Relaxed structures: P-1 CaGe2O5(10-1) on Pca21 ZrO2(100)

2 cells of CaGe2O5(10-1) on 3 of ZrO2(100), with [111] along [011]; the film is strained by +2.5% and −3.5% in the plane and +1.0% along its normal. The learned potential PET-MAD placed the film on the substrate, for up to three pairs of terminations. DFT then relaxed up to 6 Å on each side of the interface, with the rest of the substrate held and the rest of the film rigid, and the same atoms of each slab alone.

The interface (16 Ca, 32 Ge, 164 O and 42 Zr atoms), relaxed in r2SCAN+rVV10:
254
Lattice="5.0641 5.0854 0 -10.1283 5.0854 0 0 0 50.4" pbc="T T F"
O -5.038 3.837 6.613
O 0.026 3.836 6.613
O -5.038 8.922 6.613
O -7.619 6.23 6.795
O -2.555 6.23 6.795
O 2.509 6.23 6.795
Zr -3.848 2.555 7.562
Zr 1.216 2.555 7.562
Zr -3.848 7.64 7.562
Zr -6.298 5.036 7.718
Zr -1.233 5.036 7.718
Zr 3.831 5.036 7.718
O -2.325 3.485 8.418
O 2.74 3.485 8.418
O -2.325 8.57 8.418
O 0.097 1.267 8.674
O -4.967 6.352 8.674
O 0.097 6.352 8.674
O -4.953 3.8 9.211
O 0.111 3.8 9.211
O -4.953 8.885 9.211
O -7.363 5.948 9.54
O -2.299 5.948 9.54
O 2.765 5.948 9.54
Zr -1.213 2.543 10.159
Zr -6.277 7.628 10.159
Zr -1.213 7.629 10.159
Zr -8.939 5.065 10.447
Zr -3.875 5.065 10.447
Zr 1.19 5.065 10.447
O -2.859 3.311 11.042
O 2.206 3.311 11.042
O -2.859 8.397 11.042
O -0.178 1.264 11.461
O -5.242 6.349 11.461
O -0.178 6.349 11.461
O -5.248 3.803 11.782
O -0.184 3.803 11.782
O -5.248 8.888 11.782
O -7.954 5.795 12.253
O -2.889 5.795 12.253
O 2.175 5.795 12.253
Zr -3.885 2.551 12.789
Zr 1.179 2.551 12.789
Zr -3.885 7.636 12.789
Zr -6.244 5.094 13.114
Zr -1.179 5.094 13.114
Zr 3.885 5.094 13.114
O -2.175 3.252 13.65
O 2.889 3.252 13.65
O -2.175 8.337 13.65
O 0.195 1.272 14.177
O -4.869 6.357 14.177
O 0.195 6.357 14.177
O -4.869 3.814 14.362
O 0.195 3.814 14.362
O -4.869 8.9 14.362
O -7.239 5.795 14.889
O -2.175 5.795 14.889
O 2.889 5.795 14.889
Zr -1.179 2.551 15.425
Zr -6.244 7.636 15.425
Zr -1.179 7.636 15.425
Zr -8.949 5.094 15.749
Zr -3.885 5.094 15.749
Zr 1.179 5.094 15.749
O -2.889 3.252 16.286
O 2.175 3.252 16.286
O -2.889 8.337 16.286
O -0.195 1.272 16.813
O -5.259 6.357 16.813
O -0.195 6.357 16.813
O -5.259 3.814 16.997
O -0.195 3.814 16.997
O -5.259 8.9 16.997
O -7.954 5.795 17.525
O -2.889 5.795 17.525
O 2.175 5.795 17.525
Zr -3.885 2.551 18.061
Zr 1.179 2.551 18.061
Zr -3.885 7.636 18.061
Zr -6.244 5.094 18.385
Zr -1.179 5.094 18.385
Zr 3.885 5.094 18.385
O -2.175 3.252 18.921
O 2.889 3.252 18.921
O -2.175 8.337 18.921
O 0.184 1.26 19.371
O 0.172 6.346 19.417
O -4.85 6.341 19.466
O -4.851 8.884 19.587
O -4.856 3.809 19.709
O 0.205 3.784 19.691
O 2.842 5.834 20.116
O -7.234 5.85 20.113
O -2.215 5.829 20.198
Zr -1.197 2.542 20.708
Zr -6.208 7.615 20.663
Zr -1.145 7.604 20.704
Zr -8.96 5.146 20.927
Zr 1.21 5.021 21.061
Zr -3.878 5.084 21.131
O -2.775 3.366 21.679
O -2.699 8.534 21.68
O 2.422 3.43 21.752
O -0.131 1.304 21.875
O -0.172 6.3 22.021
O -5.139 8.862 22.114
O -5.261 6.349 22.171
O -5.19 3.784 22.418
O -0.17 3.773 22.474
O -8.021 5.939 22.651
O 2.277 5.861 22.7
O -2.882 5.853 22.948
Zr -3.831 2.376 23.265
Zr -3.795 7.699 23.286
Zr 3.572 4.444 23.467
Zr -6.533 5.005 23.546
Zr 0.758 2.228 23.613
Zr -1.143 5.131 23.835
O -0.619 0.937 24.36
O -2.137 8.337 24.354
O 2.159 3.542 24.534
O 0.183 6.344 24.64
O -5.036 8.404 24.705
O -3.12 3.223 24.876
O -0.475 3.493 25.146
O -8.035 5.926 25.055
O -5.527 5.546 25.278
O -2.058 5.378 25.69
Ca -5.394 3.005 26.047
Ca 0.135 0.169 26.21
Ge -1.999 3.617 26.301
Ge -6.958 6.005 26.44
Ca 1.218 4.149 26.517
Ca -3.752 6.518 26.569
O -1.771 1.938 27.04
O -6.85 4.428 27.21
O 1.569 1.718 27.303
O -3.702 4.11 27.271
O -5.907 6.871 27.647
O 3.317 4.548 27.658
O 0.965 6.155 27.838
O -1.757 7.136 27.797
O -0.941 4.226 27.88
O -4.079 8.716 27.897
Ge -0.684 5.874 28.403
Ge -5.743 8.461 28.404
Ge -2.287 1.163 28.609
Ge -2.263 8.735 28.758
Ge 1.211 1.497 29.01
Ge -3.891 3.999 28.997
O -0.486 1.25 29.369
O -5.569 3.83 29.514
O -2.882 2.709 29.635
O 1.474 3.054 29.726
O -7.917 5.286 29.66
O -3.558 5.579 29.675
O -5.901 8.348 30.126
O 2.355 5.385 30.19
O -0.817 5.874 30.152
O -2.758 7.924 30.273
Ca -0.804 3.406 30.535
Ca -5.841 5.925 30.629
Ge 2.575 3.778 31.056
Ge -2.474 6.3 31.058
Ca 0.924 6.648 31.549
Ca -4.14 9.19 31.549
O -2.201 4.709 31.862
O -7.266 7.252 31.862
O 0.934 4.211 31.962
O -4.13 6.754 31.962
O -2.049 2.293 32.417
O -7.114 4.835 32.417
O 3.654 4.485 32.514
O -1.41 7.027 32.514
O 0.631 1.149 32.58
O -4.433 3.692 32.58
Ge -1.045 1.021 33.08
Ge -6.109 3.564 33.08
Ge -2.685 3.863 33.392
Ge -7.749 6.405 33.392
Ge 0.741 4.16 33.706
Ge -4.323 6.703 33.706
O -0.935 4.03 34.205
O -6 6.573 34.205
O 1.108 5.782 34.269
O -3.956 8.325 34.269
O 1.748 2.889 34.368
O -3.317 5.432 34.368
O -1.236 0.97 34.824
O -6.3 3.512 34.824
O -3.167 3.014 34.922
O -8.231 5.557 34.922
Ca -1.227 6.161 35.237
Ca -6.291 8.704 35.237
Ge 2.158 6.498 35.729
Ge -2.906 9.041 35.729
Ca 0.479 1.749 36.221
Ca -4.585 4.292 36.221
O 2.418 4.896 36.534
O -2.646 7.438 36.534
O 0.49 6.94 36.635
O -4.574 9.483 36.635
O -2.494 5.022 37.09
O -7.558 7.565 37.09
O -1.854 2.128 37.187
O -6.918 4.671 37.187
O 0.187 3.878 37.253
O -4.877 6.421 37.253
Ge -1.489 3.75 37.752
Ge -6.554 6.293 37.752
Ge 1.935 4.049 38.065
Ge -3.129 6.592 38.065
Ge 0.297 6.889 38.378
Ge -4.767 9.432 38.378
O 0.672 0.891 38.908
O -4.392 3.434 38.908
O 3.692 4.225 38.9
O -1.372 6.768 38.9
O 1.325 5.651 39.059
O -3.739 8.194 39.059
O -1.66 3.685 39.48
O -6.724 6.228 39.48
O 1.382 3.239 39.582
O -3.682 5.782 39.582
Ca -1.593 1.289 39.853
Ca -6.657 3.832 39.853
Ge -3.339 4.159 40.336
Ge -8.403 6.701 40.336
O -3.121 2.438 41.119
Ca 0.017 4.671 41.1
O -8.185 4.98 41.119
Ca -5.048 7.214 41.1
O 0.139 1.892 41.375
O -4.925 4.434 41.375
O -2.251 4.846 41.612
O -7.315 7.389 41.612
O 2.112 5.252 42.206
O -2.952 7.795 42.206
Ge -2.872 1.884 42.776
Ge 2.774 3.638 42.794
Ge -7.936 4.427 42.776
Ge -2.29 6.181 42.794
O -0.606 6.275 42.914
O -5.67 8.818 42.914
Ge 0.335 1.761 43.143
Ge -4.73 4.303 43.143
O 1.248 3.199 43.644
O -3.816 5.742 43.644
O -1.332 1.957 43.653
O -6.396 4.5 43.653
O -3.817 2.952 43.791
O -8.881 5.495 43.791

The strained slab of P-1 CaGe2O5(10-1) alone (16 Ca, 32 Ge and 80 O atoms), relaxed in r2SCAN+rVV10:
128
Lattice="5.0641 5.0854 0 -10.1283 5.0854 0 0 0 32" pbc="T T F"
O -0.279 3.051 6.876
O -5.343 5.593 6.876
O -2.126 5.102 6.988
O -7.191 7.644 6.988
Ca -0.356 0.887 7.343
Ca -5.42 3.429 7.343
Ge -1.637 3.679 7.814
Ge -6.701 6.222 7.814
Ca 1.454 3.71 8.148
Ca -3.61 6.253 8.148
O -1.965 1.984 8.424
O -7.029 4.527 8.424
O 1.269 1.443 8.668
O -3.795 3.986 8.668
O 3.503 4.655 9.031
O -1.561 7.198 9.031
O 1.044 5.904 9.188
O -4.02 8.447 9.188
O -1.001 4.236 9.447
O -6.065 6.778 9.447
Ge -0.597 5.923 9.78
Ge -5.661 8.465 9.78
Ge 2.735 6.222 10.036
Ge -2.329 8.764 10.037
Ge 1.095 1.427 10.382
Ge -3.969 3.97 10.382
O -0.608 1.395 10.833
O -5.672 3.938 10.833
O -3.009 2.655 11.031
O 1.55 3.01 10.971
O -8.073 5.198 11.031
O -3.514 5.553 10.971
O -0.794 5.945 11.511
O -5.858 8.488 11.511
O 2.293 5.348 11.564
O -2.772 7.89 11.564
Ca -0.829 3.459 11.892
Ca -5.893 6.001 11.891
Ge 2.581 3.769 12.406
Ge -2.483 6.312 12.406
Ca 0.919 6.647 12.894
Ca -4.146 9.189 12.894
O -2.207 4.708 13.207
O -7.271 7.251 13.207
O 0.929 4.21 13.307
O -4.135 6.753 13.307
O -2.054 2.292 13.762
O -7.119 4.835 13.762
O 0.626 1.148 13.925
O -4.438 3.691 13.925
O 3.649 4.484 13.859
O -1.415 7.026 13.859
Ge -1.05 1.02 14.425
Ge -6.114 3.563 14.425
Ge -2.69 3.862 14.738
Ge -7.754 6.405 14.738
Ge 0.736 4.159 15.051
Ge -4.328 6.702 15.051
O -0.94 4.029 15.55
O 1.103 5.781 15.614
O -6.005 6.572 15.55
O -3.961 8.324 15.614
O 1.743 2.888 15.713
O -3.322 5.431 15.713
O -1.241 0.969 16.169
O -6.306 3.511 16.169
O -3.172 3.014 16.267
O -8.236 5.556 16.267
Ca -1.232 6.16 16.583
Ca -6.296 8.703 16.583
Ge 2.153 6.497 17.074
Ge -2.911 9.04 17.074
Ca 0.474 1.748 17.567
Ca -4.59 4.291 17.567
O 2.413 4.895 17.879
O -2.651 7.438 17.879
O 0.485 6.939 17.98
O -4.58 9.482 17.98
O -2.499 5.021 18.435
O -7.563 7.564 18.435
O -1.859 2.127 18.532
O -6.923 4.67 18.532
O 0.182 3.877 18.598
O -4.882 6.42 18.598
Ge -1.494 3.749 19.098
Ge -6.559 6.292 19.098
Ge 1.93 4.048 19.41
Ge -3.134 6.591 19.41
Ge 0.292 6.888 19.724
Ge -4.773 9.431 19.724
O 3.687 4.224 20.245
O -1.377 6.767 20.245
O 0.667 0.89 20.253
O -4.397 3.433 20.253
O 1.32 5.65 20.404
O -3.744 8.193 20.404
O -1.665 3.684 20.825
O -6.729 6.227 20.825
O 1.377 3.238 20.927
O -3.687 5.781 20.927
Ca -1.598 1.288 21.198
Ca -6.662 3.831 21.198
Ge -3.344 4.158 21.681
Ge -8.408 6.7 21.681
Ca 0.012 4.67 22.445
Ca -5.053 7.213 22.445
O -3.126 2.437 22.464
O -8.19 4.979 22.464
O 0.134 1.891 22.72
O -4.93 4.434 22.72
O -2.256 4.845 22.957
O -7.32 7.388 22.957
O 2.107 5.252 23.551
O -2.957 7.794 23.551
Ge -2.877 1.883 24.121
Ge 2.769 3.637 24.139
Ge -7.941 4.426 24.121
Ge -2.295 6.18 24.139
O -0.611 6.274 24.259
O -5.675 8.817 24.259
Ge 0.33 1.76 24.488
Ge -4.735 4.303 24.488
O -1.337 1.956 24.998
O 1.243 3.198 24.989
O -6.401 4.499 24.998
O -3.821 5.741 24.989
O -3.822 2.951 25.137
O -8.886 5.494 25.137

The interface (16 Ca, 32 Ge, 164 O and 42 Zr atoms), relaxed in r2SCAN+rVV10:
254
Lattice="5.0641 5.0854 0 -10.1283 5.0854 0 0 0 50.4" pbc="T T F"
O -5.038 3.837 6.79
O 0.026 3.836 6.79
O -5.038 8.922 6.79
O -7.619 6.23 6.972
O -2.555 6.23 6.972
O 2.509 6.23 6.972
Zr -3.848 2.555 7.739
Zr 1.216 2.555 7.739
Zr -3.848 7.64 7.739
Zr -6.298 5.036 7.896
Zr -1.233 5.036 7.896
Zr 3.831 5.036 7.896
O -2.325 3.485 8.595
O 2.74 3.485 8.595
O -2.325 8.57 8.595
O 0.097 1.267 8.851
O -4.967 6.352 8.851
O 0.097 6.352 8.851
O -4.953 3.8 9.388
O 0.111 3.8 9.388
O -4.953 8.885 9.388
O -7.363 5.948 9.717
O -2.299 5.948 9.717
O 2.765 5.948 9.717
Zr -1.213 2.543 10.336
Zr -6.277 7.628 10.336
Zr -1.213 7.629 10.336
Zr -8.939 5.065 10.624
Zr -3.875 5.065 10.624
Zr 1.19 5.065 10.624
O -2.859 3.311 11.219
O 2.206 3.311 11.219
O -2.859 8.397 11.219
O -0.178 1.264 11.638
O -5.242 6.349 11.638
O -0.178 6.349 11.638
O -5.248 3.803 11.959
O -0.184 3.803 11.959
O -5.248 8.888 11.959
O -7.954 5.795 12.43
O -2.889 5.795 12.43
O 2.175 5.795 12.43
Zr -3.885 2.551 12.966
Zr 1.179 2.551 12.966
Zr -3.885 7.636 12.966
Zr -6.244 5.094 13.29
Zr -1.179 5.094 13.29
Zr 3.885 5.094 13.29
O -2.175 3.252 13.827
O 2.889 3.252 13.827
O -2.175 8.337 13.827
O 0.195 1.272 14.354
O -4.869 6.357 14.354
O 0.195 6.357 14.354
O -4.869 3.814 14.538
O 0.195 3.814 14.538
O -4.869 8.9 14.538
O -7.239 5.795 15.066
O -2.175 5.795 15.066
O 2.889 5.795 15.066
Zr -1.179 2.551 15.602
Zr -6.244 7.636 15.602
Zr -1.179 7.636 15.602
Zr -8.949 5.094 15.926
Zr -3.885 5.094 15.926
Zr 1.179 5.094 15.926
O -2.889 3.252 16.462
O 2.175 3.252 16.462
O -2.889 8.337 16.462
O -0.195 1.272 16.99
O -5.259 6.357 16.99
O -0.195 6.357 16.99
O -5.259 3.814 17.174
O -0.195 3.814 17.174
O -5.259 8.9 17.174
O -7.954 5.795 17.702
O -2.889 5.795 17.702
O 2.175 5.795 17.702
Zr -3.885 2.551 18.238
Zr 1.179 2.551 18.238
Zr -3.885 7.636 18.238
Zr -6.244 5.094 18.562
Zr -1.179 5.094 18.562
Zr 3.885 5.094 18.562
O -2.175 3.252 19.098
O 2.889 3.252 19.098
O -2.175 8.337 19.098
O 0.159 1.281 19.623
O -4.838 6.321 19.551
O 0.153 6.338 19.568
O -4.816 8.907 19.752
O 0.215 3.798 19.864
O -4.87 3.758 19.986
O -7.299 5.881 20.23
O 2.777 5.97 20.277
O -2.217 5.757 20.379
Zr -6.139 7.613 20.794
Zr -1.158 2.547 20.879
Zr -1.258 7.548 20.871
Zr -8.912 5.094 21.196
Zr 1.233 5.087 21.211
Zr -3.907 4.988 21.365
O 2.611 3.637 21.755
O -5.395 6.148 22.015
O -2.529 8.625 21.955
O -0.409 1.074 22.187
O -2.567 3.464 22.177
O -0.163 6.377 22.189
O -5.002 8.762 22.329
O -0.075 3.677 22.555
O -8.071 5.94 22.897
O -2.86 6.156 22.966
O -4.849 3.941 23.056
O 2.027 5.758 23.066
Zr -1.262 5.096 23.491
Zr 3.512 4.365 23.591
Zr 0.528 1.882 23.831
Zr -6.186 5.558 23.811
Zr -3.578 7.985 23.839
Zr -3.631 2.43 23.887
O 2.021 3.156 24.15
O -5.479 7.414 24.321
O -1.58 1.897 24.613
O -0.369 6.533 24.745
O -7.249 4.018 24.811
O -4.846 9.979 24.772
O -2.433 4.264 25.045
O -5.144 4.921 25.621
O -7.489 6.312 25.563
O -3.104 6.943 25.672
O 0.288 2.938 25.754
O 3.049 4.379 25.888
Ge 2.125 2.857 26.027
Ge -3.503 5.313 26.04
O -3.539 2.204 26.202
Ge -1.393 2.403 26.34
Ge -6.969 4.805 26.527
Ge -0.232 6.987 26.471
Ge -5.261 9.588 26.538
O -8.63 4.551 27.204
O -0.841 0.93 27.296
O -6.178 3.19 27.27
O -0.328 5.544 27.433
O -5.485 8.047 27.398
O 1.953 2.732 27.799
O -3.2 5.185 27.766
O -1.495 3.196 27.912
O -6.376 5.662 27.994
Ca 1.955 5.167 28.23
Ca -3.271 7.619 28.212
Ge -1.532 4.826 28.745
Ge -6.585 7.338 28.738
Ca 0.207 1.922 29.176
Ca -4.922 4.453 29.228
O -1.836 6.4 29.549
O 3.256 3.87 29.557
O 0.123 4.327 29.622
O -4.944 6.868 29.647
O -1.948 1.214 30.062
O -7.017 3.733 30.088
O -4.626 2.326 30.234
O -2.59 4.087 30.184
O -7.657 6.63 30.19
O -9.705 4.909 30.267
Ge -8.025 5.006 30.748
Ge -2.954 2.469 30.754
Ge 3.733 4.715 31.063
Ge -1.331 7.258 31.063
Ge 0.307 4.418 31.376
Ge -4.757 6.961 31.376
O -0.06 2.796 31.939
O 1.984 4.548 31.875
O -5.124 5.339 31.939
O -3.081 7.09 31.875
O -0.699 5.689 32.038
O -5.763 8.232 32.038
O -2.78 2.523 32.494
O -7.844 5.066 32.494
O -0.849 0.478 32.593
O -5.913 3.021 32.593
Ca 2.275 2.417 32.907
Ca -2.789 4.96 32.907
Ge -1.11 2.08 33.399
Ge -6.174 4.623 33.399
Ca 0.569 6.829 33.891
Ca -4.495 9.372 33.891
O -1.37 3.682 34.204
O -6.434 6.225 34.204
O 0.559 1.638 34.305
O -4.506 4.18 34.305
O 3.542 3.556 34.76
O -1.522 6.099 34.76
O -2.162 1.364 34.857
O -7.226 3.907 34.857
O 0.861 4.7 34.923
O -4.203 7.243 34.923
Ge 2.538 4.828 35.422
Ge -2.526 7.37 35.422
Ge -0.887 4.529 35.735
Ge -5.951 7.071 35.735
Ge 0.751 1.689 36.049
Ge -4.313 4.231 36.049
O -2.636 4.361 36.548
O -7.7 6.904 36.548
O -4.679 2.61 36.611
O -9.743 5.152 36.611
O -0.255 2.96 36.71
O -5.319 5.502 36.71
O 2.729 4.879 37.166
O -2.335 7.422 37.166
O -0.404 5.377 37.265
O -5.468 7.92 37.265
Ca -2.345 2.231 37.58
Ca -7.409 4.773 37.58
Ge 4.399 4.436 38.071
Ge -0.665 6.979 38.071
Ca 0.986 4.115 38.58
Ca -4.079 6.658 38.58
O -0.96 0.935 38.904
O -6.024 3.478 38.904
O 1.011 6.608 38.963
O -4.053 9.151 38.963
O -1.19 3.328 39.444
O -6.254 5.871 39.444
O 3.357 3.685 39.497
O -1.707 6.228 39.497
O 1.218 2.049 39.651
O -3.846 4.592 39.651
Ge -2.143 4.645 40.101
Ge -7.207 7.188 40.101
Ge -0.52 1.801 40.437
Ge -5.584 4.343 40.437
Ge 1.201 6.583 40.697
Ge -3.863 9.126 40.697
O 0.825 4.889 41.023
O -4.239 7.432 41.023
O -2.223 1.517 41.293
O -7.287 4.06 41.293
O 0.227 0.231 41.434
O -4.838 2.773 41.434
O -1.944 4.668 41.819
O -7.008 7.211 41.819
O -0.152 2.646 42.046
O -5.216 5.188 42.046
Ca 3.252 4.407 42.374
Ca -1.812 6.949 42.374
Ge 0.155 4.355 42.659
Ge -4.909 6.897 42.659
Ca 1.459 1.54 43.104
Ca -3.606 4.083 43.104
O -0.276 5.814 43.464
O -5.34 8.357 43.464
O 1.504 3.704 43.607
O -3.56 6.247 43.607

The strained slab of P-1 CaGe2O5(10-1) alone (16 Ca, 32 Ge and 80 O atoms), relaxed in r2SCAN+rVV10:
128
Lattice="5.0641 5.0854 0 -10.1283 5.0854 0 0 0 32" pbc="T T F"
O -1.997 3.595 6.868
O -7.061 6.138 6.867
O 0.481 2.582 7.005
O 3.059 3.843 7.017
O -4.583 5.124 7.005
O -2.005 6.385 7.017
Ge 2.147 2.4 7.514
Ge -2.917 4.943 7.514
O 1.201 6.933 7.739
O -3.863 9.476 7.739
Ge -1.055 2.53 7.887
Ge -6.12 5.072 7.887
Ge -0.482 6.833 7.863
Ge -5.547 9.376 7.863
O -1.156 0.814 8.445
O -6.221 3.357 8.445
O -0.443 5.502 9.043
O -5.507 8.045 9.043
O 1.952 2.529 9.281
O -3.112 5.072 9.281
O -1.3 3.085 9.541
O -6.364 5.628 9.541
Ca 1.824 5.332 9.556
Ca -3.24 7.874 9.556
Ge -1.526 4.812 10.323
Ge -6.59 7.354 10.323
Ca 0.234 1.953 10.82
Ca -4.83 4.496 10.821
O 3.187 3.892 11.075
O -1.877 6.435 11.075
O 0.155 4.352 11.172
O -4.909 6.895 11.172
O -1.911 1.217 11.596
O -6.976 3.759 11.596
O -2.564 4.075 11.749
O -7.628 6.618 11.749
O -4.615 2.337 11.762
O -9.679 4.88 11.762
Ge -2.942 2.444 12.284
Ge -8.006 4.986 12.284
Ge 3.735 4.718 12.589
Ge -1.329 7.26 12.589
Ge 0.31 4.42 12.903
Ge -4.754 6.963 12.903
O 1.986 4.55 13.402
O -3.078 7.093 13.402
O -0.057 2.799 13.466
O -5.121 5.341 13.466
O -0.697 5.691 13.565
O -5.761 8.234 13.565
O -2.777 2.526 14.021
O -7.841 5.068 14.021
O -0.846 0.481 14.119
O -5.91 3.023 14.119
Ca 2.278 2.42 14.434
Ca -2.787 4.962 14.434
Ge -1.107 2.082 14.926
Ge -6.172 4.625 14.926
Ca 0.571 6.832 15.418
Ca -4.493 9.374 15.418
O -1.367 3.685 15.731
O -6.432 6.228 15.731
O 0.561 1.64 15.831
O -4.503 4.183 15.831
O 3.545 3.559 16.287
O -1.519 6.101 16.287
O -2.159 1.367 16.384
O -7.223 3.909 16.384
O 0.864 4.702 16.45
O -4.2 7.245 16.45
Ge 2.54 4.83 16.949
Ge -2.524 7.373 16.949
Ge -0.884 4.531 17.262
Ge -5.948 7.074 17.262
Ge 0.754 1.691 17.575
Ge -4.31 4.234 17.575
O -4.677 2.612 18.138
O -2.633 4.364 18.075
O -9.741 5.155 18.138
O -7.698 6.906 18.075
O -0.252 2.962 18.237
O -5.316 5.505 18.237
O 2.732 4.882 18.693
O -2.333 7.425 18.693
O -0.402 5.38 18.792
O -5.466 7.922 18.792
Ca -2.342 2.233 19.107
Ca -7.406 4.776 19.107
Ge 4.401 4.439 19.598
Ge -0.663 6.981 19.598
Ca 0.988 4.118 20.106
Ca -4.076 6.661 20.106
O -0.957 0.937 20.431
O -6.021 3.48 20.431
O 1.014 6.611 20.49
O -4.05 9.154 20.49
O -1.187 3.331 20.971
O 3.36 3.688 21.024
O -6.251 5.874 20.971
O -1.705 6.23 21.024
O 1.22 2.052 21.178
O -3.844 4.594 21.178
Ge -2.141 4.648 21.628
Ge -7.205 7.19 21.628
Ge -0.517 1.803 21.964
Ge -5.581 4.346 21.964
Ge 1.204 6.585 22.224
Ge -3.861 9.128 22.224
O 0.828 4.892 22.55
O -4.237 7.434 22.55
O -2.221 1.52 22.82
O -7.285 4.062 22.82
O 0.229 0.233 22.961
O -4.835 2.776 22.961
O -1.941 4.671 23.346
O -7.005 7.213 23.346
O -0.149 2.648 23.573
O -5.214 5.191 23.573
Ca 3.255 4.409 23.901
Ca -1.81 6.952 23.901
Ge 0.158 4.357 24.186
Ge -4.907 6.9 24.186
Ca 1.461 1.542 24.631
Ca -3.603 4.085 24.631
O -0.273 5.817 24.99
O -5.337 8.36 24.99
O 1.507 3.707 25.134
O -3.557 6.249 25.134
